Relaxed point defects in Ba3ZnSb2O9 (P63/mmc)

Each is one defect in a periodic cell, named by the atoms that it adds and removes. Nearby atoms may have rearranged, and its site needn't be the most stable one. Unless it was free, the lattice is the bulk crystal's, which may come from another functional.

O in place of one Ba atom (Ba17O55Sb12Zn6, charge -2), loosely relaxed in r2SCAN:
90
Lattice="8.7971 5.079 0 0 10.1581 0 0 0 14.4933" pbc="T T T"
Zn 2.885 5.046 0.041
Zn 5.936 10.154 0.022
Zn 0.017 10.079 0.207
O 5.797 8.355 1.125
O 3.056 3.275 1.163
O 0.036 8.36 1.229
O 7.279 5.716 1.326
O 4.454 5.861 1.29
O 1.536 5.983 1.269
Ba 2.981 8.428 1.308
O 1.578 10.823 1.335
O 4.398 10.926 1.329
O 7.315 11.077 1.262
Ba 5.862 13.503 1.327
Sb 0.025 6.684 2.227
Sb 5.925 6.76 2.198
Sb 2.928 11.834 2.233
Ba 2.919 5.059 3.547
Ba 5.928 10.137 3.539
Ba 0.024 0.065 3.603
O 1.327 7.527 3.638
O 4.576 7.531 3.606
O 7.164 7.507 3.648
O 4.269 12.6 3.64
O 7.515 12.618 3.63
O 1.676 2.44 3.666
O 0.013 5.292 3.741
O 5.858 5.273 3.737
O 2.969 10.353 3.765
Sb 2.962 1.75 5.085
Sb 5.859 6.821 5.062
Sb 0.013 6.853 5.063
Ba 0.009 3.438 5.924
O 2.967 3.491 5.949
Ba 2.947 8.512 5.944
O 0.017 8.578 5.95
O 5.867 8.561 5.931
Ba 5.875 3.436 5.953
O 1.51 1.007 6.147
O 1.427 6.053 6.123
O 4.425 6.075 6.122
O 7.298 6.061 6.129
O 7.378 11.149 6.114
O 4.381 11.143 6.151
Zn 2.924 5.088 7.244
Zn 5.88 10.165 7.233
Zn 0.003 0.023 7.267
O 1.439 4.052 8.417
O 4.431 4.15 8.427
O 1.485 9.212 8.426
O 4.357 9.199 8.405
O 7.351 9.167 8.415
O 7.307 14.268 8.431
Ba 5.854 6.742 8.535
Ba 2.933 11.822 8.544
Ba 8.789 11.823 8.533
O 2.908 6.698 8.559
O 5.858 11.786 8.566
O 8.763 6.659 8.662
Sb 2.924 8.422 9.445
Sb 8.785 8.412 9.482
Sb 5.859 13.507 9.459
O 0.013 4.969 10.708
O 5.873 4.89 10.82
O 2.928 9.966 10.808
O 4.525 2.649 10.879
Ba 2.944 5.087 10.885
O 1.641 7.708 10.892
O 4.252 7.711 10.864
Ba 5.815 10.181 10.867
O 7.131 12.776 10.917
Ba 8.789 15.202 10.912
O 1.243 2.69 10.997
O 7.479 7.796 10.992
Sb 5.812 3.405 12.316
Sb 2.975 8.483 12.292
Sb 8.75 8.76 12.31
O 7.306 9.783 13.043
O 1.495 4.462 13.124
O 4.37 4.336 13.201
O 4.416 9.377 13.211
O 0.265 1.225 13.273
Ba 2.901 1.727 13.307
O 7.262 4.215 13.28
Ba 5.846 6.755 13.264
Ba 0.025 6.898 13.314
O 3.012 6.865 13.332
O 1.53 9.281 13.257
O 5.708 11.981 13.39
O 8.382 7.526 13.768

O in place of one Ba atom (Ba17O55Sb12Zn6, charge -1, atomic moments summing to 0.9 μB), loosely relaxed in r2SCAN:
90
Lattice="8.7971 5.079 0 0 10.1581 0 0 0 14.4933" pbc="T T T"
Zn 2.892 5.066 0.064
Zn 5.912 10.153 0.053
Zn 8.795 15.088 0.294
O 3.029 3.285 1.144
O 5.78 8.365 1.132
O 8.796 13.405 1.248
O 7.257 5.754 1.28
O 4.437 5.881 1.285
O 1.511 5.981 1.253
Ba 2.96 8.434 1.346
O 1.537 10.847 1.294
O 4.358 10.955 1.28
O 7.284 11.06 1.267
Ba 5.841 13.51 1.355
Sb 2.89 1.686 2.212
Sb 0.003 6.642 2.229
Sb 5.916 6.768 2.199
Ba 0.008 0.05 3.628
Ba 2.911 5.045 3.559
O 1.306 7.499 3.64
O 4.568 7.523 3.617
Ba 5.899 10.127 3.556
O 4.247 12.597 3.619
O 7.505 12.583 3.646
O 1.656 2.43 3.662
O 0.004 5.267 3.737
O 5.861 5.265 3.708
O 7.152 7.505 3.653
O 2.945 10.338 3.712
Sb 2.958 1.717 5.059
Sb 0.007 6.819 5.077
Sb 5.853 6.797 5.061
Ba 0.007 3.414 5.913
Ba 5.872 3.409 5.947
Ba 2.941 8.487 5.947
O 2.959 3.431 5.976
O 0.012 8.528 5.983
O 5.863 8.511 5.976
O 1.511 0.951 6.109
O 1.437 6.008 6.105
O 4.423 6.018 6.094
O 7.304 6.022 6.102
O 4.387 11.092 6.095
O 7.375 11.092 6.111
Zn 0.007 0.016 7.236
Zn 2.934 5.075 7.219
Zn 5.873 10.155 7.223
O 1.456 4.091 8.441
O 4.435 4.167 8.436
O 4.362 9.238 8.427
O 7.322 14.307 8.448
O 2.929 6.729 8.535
Ba 0.003 6.754 8.508
Ba 5.851 6.753 8.507
O 1.48 9.234 8.451
O 7.341 9.182 8.453
Ba 2.951 11.831 8.512
O 5.865 11.814 8.538
O 8.789 6.688 8.626
Sb 2.932 8.437 9.447
Sb 5.869 13.522 9.45
Sb 0.001 3.344 9.46
O 0.01 4.996 10.71
O 5.879 4.911 10.822
O 2.927 9.983 10.821
Ba 0.006 10.106 10.826
O 4.55 2.668 10.89
Ba 2.971 5.118 10.863
O 1.648 7.723 10.905
O 4.249 7.739 10.883
Ba 5.822 10.203 10.858
O 7.15 12.804 10.91
O 1.262 2.706 11.015
O 7.522 7.787 11.024
Sb 5.85 3.451 12.307
Sb 2.957 8.517 12.306
Sb 8.784 8.81 12.265
O 1.501 4.482 13.141
O 7.296 9.656 13.104
O 4.402 4.346 13.224
O 4.406 9.414 13.218
O 0.117 1.207 13.323
Ba 2.982 1.741 13.284
O 7.306 4.285 13.262
Ba 5.811 6.815 13.284
Ba 0.011 6.899 13.332
O 1.515 9.334 13.278
O 3.008 6.9 13.352
O 5.787 12.008 13.373
O 8.63 7.502 13.839
